Relaxed surfaces of InZn9C10N20 (P1)

Miller indices refer to the conventional cell with roughly a = 10.4 Å, b = 10.4 Å, c = 10.2 Å, alpha = 92.5°, beta = 93.2°, gamma = 75.0°. A slab's termination, or an adsorbate's site, needn't be the most stable one. Unless it was free, the lattice is the bulk crystal's, which may come from another functional.

A (1-10) slab (40 C, 4 In, 80 N and 36 Zn atoms), relaxed in r2SCAN with the first 76 atoms held:
160
Lattice="10.294 0 0 0.9124 16.479 0 0 0 25.7555" pbc="T T F"
N 5.194 10.164 10.433
N 6.962 3.571 10.53
C 3.785 1.255 10.617
N 0.849 6.852 10.639
N 9.467 13.341 10.596
C 7.602 4.53 10.946
C 5.85 11.087 10.896
C 1.537 7.807 10.968
Zn 1.137 10.534 11.014
Zn 7.142 7.236 11.12
Zn 5.525 13.845 11.057
Zn 8.713 0.648 11.198
Zn 2.846 3.87 11.217
N 2.195 8.804 11.236
C 9.823 14.356 11.207
N 3.962 2.267 11.318
N 8.21 5.515 11.339
N 6.478 12.043 11.33
N 3.601 13.641 11.425
N 6.761 0.631 11.487
N 0.87 3.828 11.473
N 5.191 7.151 11.466
Zn 4.153 8.895 11.523
N 9.524 10.39 11.543
In 2.33 15.905 11.509
Zn 5.871 2.419 11.734
Zn 8.41 12.084 11.666
C 0.184 2.881 11.845
Zn 10.142 5.588 11.767
C 4.551 6.169 11.827
C 2.904 12.729 11.777
N 10.214 15.332 11.809
C 7.099 16.092 11.841
C 8.875 9.409 11.885
N 3.889 5.223 12.229
N 2.128 11.829 12.167
N 6.518 15.087 12.237
N 9.767 1.971 12.251
N 8.189 8.474 12.275
N 4.212 9.391 13.481
N 5.898 2.685 13.728
N 8.454 12.47 13.707
N 10.257 5.866 13.773
C 5.31 9.688 13.933
N 2.509 15.652 13.953
C 6.988 3.058 14.141
C 1.069 6.274 14.107
C 9.508 12.881 14.145
Zn 3.607 5.177 14.237
Zn 6.173 15.135 14.23
Zn 9.498 1.96 14.269
Zn 7.81 8.503 14.282
In 1.844 11.783 14.262
C 3.599 16.102 14.251
N 3.826 0.048 14.445
N 2.2 6.641 14.397
N 6.419 9.969 14.374
N 2.925 3.344 14.549
N 8.106 3.399 14.501
N 10.606 13.258 14.567
N 8.925 0.13 14.749
Zn 4.37 1.923 14.736
N 7.301 6.643 14.661
Zn 2.898 8.454 14.71
N 1.298 9.789 14.719
N 5.566 13.271 14.686
C 1.815 3.004 14.933
Zn 8.762 5.233 14.926
Zn 6.971 11.799 14.862
Zn 0.914 15.143 14.932
C 6.195 6.223 14.979
C 10.454 9.463 15.074
C 4.46 12.926 15.05
C 8.719 16.218 15.056
N 0.725 2.629 15.348
N 5.127 5.754 15.347
N 3.361 2.029 7.451
N 6.387 11.038 7.472
N 8.233 4.24 7.602
N 2.132 7.54 7.585
C 4.549 2 7.73
N 10.737 14.321 7.672
C 1.58 14.646 7.749
C 9.364 4.556 7.772
C 3.217 7.986 7.78
C 7.494 11.37 7.757
N 2.803 14.983 7.802
N 0.275 4.925 7.915
N 4.383 8.434 7.937
N 5.752 1.957 8.016
N 8.68 11.714 8.014
In 1.72 3.388 8.085
N 3.409 11.673 8.245
Zn 9.863 10.253 8.315
Zn 3.944 13.525 8.258
N 0.724 1.54 8.427
N 5.245 5.201 8.412
Zn 5.649 7.11 8.376
N 9.526 8.328 8.355
Zn 4.896 10.27 8.395
N 7.735 15.057 8.424
Zn 2.339 0.254 8.497
Zn 6.648 3.701 8.54
Zn 6.939 0.507 8.559
Zn 0.672 6.807 8.58
C 2.31 11.284 8.617
Zn 9.242 13.534 8.591
C 8.408 7.977 8.717
C 6.654 14.538 8.695
C 9.856 1.302 8.765
C 4.143 4.873 8.831
N 1.253 10.851 9.042
N 5.635 13.971 9.039
N 7.33 7.591 9.137
N 8.745 1.027 9.168
N 3.06 4.522 9.278
N 3.665 0.266 9.933
N 9.353 9.095 15.416
N 7.642 15.756 15.4
N 3.377 12.533 15.475
N 3.44 8.516 16.584
N 4.763 1.922 16.713
N 9.148 5.142 16.847
N 7.39 11.793 16.804
N 1.293 15.13 16.899
C 3.959 9.491 17.065
C 5.477 2.807 17.163
C 8.062 12.716 17.238
C 9.739 6.116 17.332
C 2.035 16.035 17.252
Zn 0.728 2.32 17.443
Zn 5.044 5.519 17.442
N 1.816 0.521 17.525
Zn 3.744 0.517 17.537
Zn 7.607 15.452 17.504
N 6.152 3.748 17.551
Zn 8.083 3.748 17.603
Zn 9.32 8.766 17.599
N 4.473 10.489 17.606
N 8.696 13.687 17.623
Zn 6.385 10.376 17.683
Zn 3.353 12.123 17.675
Zn 10.631 13.682 17.697
N 10.326 7.085 17.752
N 9.133 2.178 17.887
N 3.185 5.481 17.866
N 1.423 12.132 17.9
N 5.709 15.448 17.913
N 7.411 8.818 17.953
C 8.493 1.128 18.135
C 2.547 4.435 18.082
C 6.789 7.737 18.137
C 0.738 11.096 18.132
C 5.048 14.417 18.199
N 6.225 6.714 18.344
N 7.878 0.146 18.412
N 1.908 3.457 18.36
N 10.363 10.151 18.376
N 4.412 13.461 18.506
In 2.332 7.409 18.864

A (1-10) slab (40 C, 4 In, 80 N and 36 Zn atoms), relaxed in r2SCAN with the first 75 atoms held:
160
Lattice="10.294 0 0 0.9124 16.479 0 0 0 26.1241" pbc="T T F"
N 4.212 9.391 10.64
N 5.898 2.685 10.887
N 10.257 5.866 10.933
N 8.454 12.47 10.867
C 5.31 9.688 11.092
N 2.509 15.652 11.113
C 6.988 3.058 11.301
C 1.069 6.274 11.266
C 9.508 12.881 11.305
Zn 9.498 1.96 11.428
Zn 3.607 5.177 11.397
Zn 7.81 8.503 11.442
In 1.844 11.783 11.422
Zn 6.173 15.135 11.389
C 3.599 16.102 11.41
N 6.419 9.969 11.534
N 3.826 0.048 11.604
N 2.2 6.641 11.556
N 2.925 3.344 11.709
N 8.106 3.399 11.661
N 10.606 13.258 11.727
N 7.301 6.643 11.821
N 5.566 13.271 11.846
N 8.925 0.13 11.908
Zn 4.37 1.923 11.896
Zn 2.898 8.454 11.87
N 1.298 9.789 11.878
Zn 6.971 11.799 12.022
C 1.815 3.004 12.093
Zn 8.762 5.233 12.086
C 6.195 6.223 12.138
Zn 0.914 15.143 12.092
C 10.454 9.463 12.234
C 4.46 12.926 12.21
C 8.719 16.218 12.216
N 0.725 2.629 12.508
N 5.127 5.754 12.506
N 9.355 9.105 12.613
N 3.37 12.548 12.644
N 7.633 15.784 12.576
N 3.999 8.488 13.481
N 4.665 1.943 13.903
N 7.345 11.829 14
N 8.938 5.121 14.066
C 4.168 9.514 14.087
N 1.231 15.11 14.109
C 5.32 2.866 14.366
C 7.985 12.788 14.416
C 1.919 16.065 14.439
Zn 0.607 2.313 14.484
Zn 4.995 5.624 14.527
Zn 7.525 15.495 14.59
N 1.665 0.584 14.707
C 9.293 6.136 14.677
Zn 9.095 8.906 14.668
Zn 3.228 12.128 14.687
N 5.948 3.822 14.801
N 4.345 10.526 14.788
N 8.592 13.773 14.809
N 3.071 5.42 14.895
N 1.252 12.086 14.943
N 5.573 15.409 14.937
Zn 3.623 0.675 14.993
N 8.994 2.17 15.013
In 1.8 7.684 14.98
N 7.144 8.889 14.957
Zn 7.88 3.863 15.137
C 2.374 4.508 15.247
Zn 6.254 10.677 15.204
Zn 10.525 13.847 15.237
N 9.684 7.111 15.28
C 6.569 7.872 15.311
C 10.861 11.139 15.315
C 4.933 14.427 15.297
C 8.345 1.188 15.355
N 9.721 15.622 7.059
C 9.783 14.481 7.507
N 5.507 10.044 7.719
N 4.274 16.381 7.8
N 7.049 3.527 7.866
N 1.106 6.722 7.944
N 9.959 13.341 7.923
C 1.722 7.732 8.043
C 6.124 11.034 7.961
C 3.642 1.029 8.075
C 7.67 4.504 8.135
N 2.371 8.812 8.112
N 6.771 12.089 8.177
Zn 8.825 0.536 8.308
N 3.996 2.203 8.38
N 8.319 5.556 8.381
Zn 1.266 10.324 8.449
In 2.272 15.467 8.406
Zn 5.737 13.664 8.522
Zn 4.267 8.893 8.599
Zn 8.651 12.199 8.641
N 3.836 13.404 8.553
Zn 2.868 3.674 8.701
N 5.279 7.081 8.687
Zn 7.217 7.077 8.689
N 9.649 10.362 8.703
Zn 5.89 2.351 8.827
N 0.928 3.739 8.755
Zn 10.21 5.538 8.845
N 6.896 0.618 8.881
C 3.112 12.531 8.941
C 0.228 2.773 9.039
C 4.609 6.102 9.007
C 8.965 9.412 9.062
C 7.236 16.058 9.132
N 9.793 1.854 9.394
N 3.913 5.179 9.397
N 2.278 11.71 9.367
N 8.249 8.516 9.481
N 6.68 15.019 9.481
N 7.633 0.272 15.742
N 1.592 3.621 15.656
N 5.969 6.876 15.703
N 10.129 10.246 15.722
N 4.246 13.503 15.705
N 3.593 1.058 17.024
N 7.869 4.243 17.136
N 6.203 10.934 17.192
N 10.522 14.151 17.225
N 1.896 7.319 17.409
C 4.661 1.443 17.47
C 8.898 4.699 17.579
Zn 10.304 7.091 17.582
C 7.249 11.37 17.635
C 1.301 14.588 17.598
Zn 5.524 6.995 17.719
C 2.93 7.88 17.683
Zn 4.459 10.247 17.695
Zn 3.889 13.515 17.746
Zn 1.99 0.34 17.794
Zn 7.218 0.357 17.76
N 5.768 1.812 17.843
In 1.277 3.708 17.776
Zn 6.158 3.696 17.777
N 4.049 8.378 17.844
Zn 9.783 10.315 17.811
N 2.424 14.976 17.893
N 9.98 5.151 17.954
N 8.352 11.763 18.001
Zn 8.83 13.623 17.968
N 3.287 11.701 18.087
N 4.972 5.133 18.168
N 9.187 8.505 18.18
N 0.749 1.735 18.259
N 7.609 15.042 18.281
C 2.107 11.377 18.381
C 9.833 1.421 18.471
C 8.031 8.105 18.462
C 6.416 14.696 18.484
C 3.857 4.75 18.554
N 8.715 1.118 18.705
N 1.005 11.058 18.693
N 5.296 14.369 18.716
N 6.958 7.686 18.77
N 2.805 4.355 18.99

A (111) slab (40 C, 4 In, 80 N and 36 Zn atoms), relaxed in r2SCAN with the first 78 atoms held:
160
Lattice="12.6221 0 0 -6.2102 13.5442 0 0 0 25.8665" pbc="T T F"
N -1.498 13.086 10.473
N 11.021 2.197 10.604
N -1.553 7.648 10.613
N 4.687 4.886 10.747
N 4.847 10.331 10.669
C 5.07 0.615 10.933
C -1.236 3.3 10.997
C -1.177 8.765 10.951
C 5.045 5.991 11.05
Zn 1.256 10.085 11.108
C 5.194 11.44 11.057
Zn 7.466 1.914 11.153
Zn 1.183 4.634 11.233
In 7.54 7.389 11.18
N -0.765 9.88 11.245
Zn -5.022 12.819 11.151
N -0.829 4.397 11.349
N 5.441 7.151 11.296
N 5.47 1.684 11.382
N 5.589 12.551 11.385
N 8.638 0.352 11.537
N 8.746 5.703 11.512
N 2.319 8.463 11.513
N -3.867 11.217 11.624
Zn -1.809 11.529 11.643
Zn 10.652 0.599 11.72
N 2.276 3.068 11.711
Zn 4.296 8.734 11.71
Zn 4.298 3.237 11.752
Zn -1.832 6.056 11.779
C 2.056 12.772 11.849
C 8.3 4.611 11.872
C 1.893 7.372 11.875
C 1.897 1.938 11.984
C -4.258 10.131 12.005
N 1.737 11.65 12.217
N 1.568 0.808 12.321
N 7.924 3.526 12.267
N 1.497 6.288 12.276
N 7.997 9.031 12.435
N -1.21 12.15 13.432
N 10.854 0.797 13.737
N -1.749 6.144 13.731
N 4.501 8.945 13.729
N 4.555 3.575 13.765
C -1.811 13.058 13.963
C 10.465 1.882 14.146
C 4.125 4.658 14.137
C 4.238 10.076 14.117
Zn 1.9 11.453 14.215
Zn 1.811 0.504 14.331
Zn 8.08 3.306 14.292
Zn 1.663 6.004 14.285
C -2.451 6.905 14.42
In -1.537 9.891 14.44
N 3.789 0.418 14.546
N 10.054 2.976 14.514
N 3.667 5.743 14.467
N 6.723 6.97 14.511
Zn 7.965 8.574 14.467
N 3.913 11.206 14.454
N 0.639 4.336 14.6
N 6.909 1.729 14.65
N -5.567 12.485 14.728
Zn -1.355 4.534 14.776
N 0.904 9.884 14.773
Zn 4.868 2.014 14.91
C 7.164 5.915 14.948
Zn 4.765 7.333 14.85
Zn 5.05 12.76 14.859
C 7.337 0.639 14.97
C 1.041 3.24 14.971
N -3.059 7.667 15.126
C 1.19 8.743 15.081
C 7.377 11.356 15.079
N 1.537 13.08 15.342
N 1.389 2.143 15.383
N 7.593 4.861 15.404
N 2.972 2.409 6.945
C 3.921 1.709 7.29
N 5.662 6.855 7.437
N 4.935 1.084 7.568
N -1.623 3.7 7.639
N -1.354 9.147 7.68
N 4.803 11.855 7.672
In 4.983 4.627 7.759
C -1.952 4.83 7.797
C 4.868 7.683 7.769
C -1.85 10.214 7.847
N -2.322 6.029 7.921
C 4.306 12.921 7.859
N 10 0.511 8.013
N -2.35 11.36 7.992
Zn 1.772 3.194 8.117
N 4.079 8.596 8.149
Zn 8.404 6.142 8.204
Zn 8.113 0.581 8.34
Zn -4.204 11.509 8.309
N 7.403 4.535 8.399
N 7.173 9.99 8.405
N 0.837 12.509 8.387
Zn -1.21 12.923 8.377
N 0.494 1.707 8.541
Zn 11.121 2.016 8.525
N 0.916 7.105 8.536
Zn -1.133 7.449 8.51
Zn 2.211 8.569 8.464
Zn 5.071 10.225 8.587
C 7.601 8.908 8.749
C 1.239 11.404 8.722
C 0.944 0.62 8.83
C 7.638 3.41 8.79
C 1.206 5.946 8.821
N 1.588 10.304 9.134
N 7.752 2.264 9.219
N 1.441 4.799 9.179
N 8.014 7.82 9.155
N -4.819 13.08 9.204
N 1.35 7.575 15.435
N 7.631 10.229 15.483
N -1.624 4.795 16.77
N 4.639 7.535 16.849
N 4.688 2.115 16.908
N -1.719 10.17 16.95
N 4.684 12.976 16.85
C 11.214 0.541 17.248
C -1.324 5.901 17.19
Zn -2.418 8.36 17.158
C 4.943 3.238 17.308
C 4.956 8.628 17.281
C -1.391 11.274 17.252
Zn 3.943 0.395 17.37
Zn 1.024 1.91 17.415
Zn 7.326 4.651 17.443
Zn 1.028 7.285 17.447
In 1.1 12.738 17.449
Zn 10.354 3.159 17.489
N -0.995 7.03 17.523
N -1.012 12.45 17.488
N 11.584 1.664 17.559
N 5.282 4.373 17.622
Zn 4.034 5.856 17.585
Zn 7.388 9.997 17.566
Zn 4.227 11.279 17.608
N 5.342 9.731 17.651
N 2.1 0.323 17.796
N 8.468 3.063 17.83
N 2.169 5.759 17.919
N 8.45 8.434 17.964
N 2.348 11.161 18.007
C 1.726 4.603 18.145
C -4.585 12.743 18.1
C 8.041 1.951 18.18
C 8.013 7.289 18.221
C 1.871 9.995 18.188
N 1.314 3.516 18.4
N 1.458 8.91 18.395
N -5.039 11.691 18.424
N 7.638 6.192 18.508
N 7.639 0.889 18.579
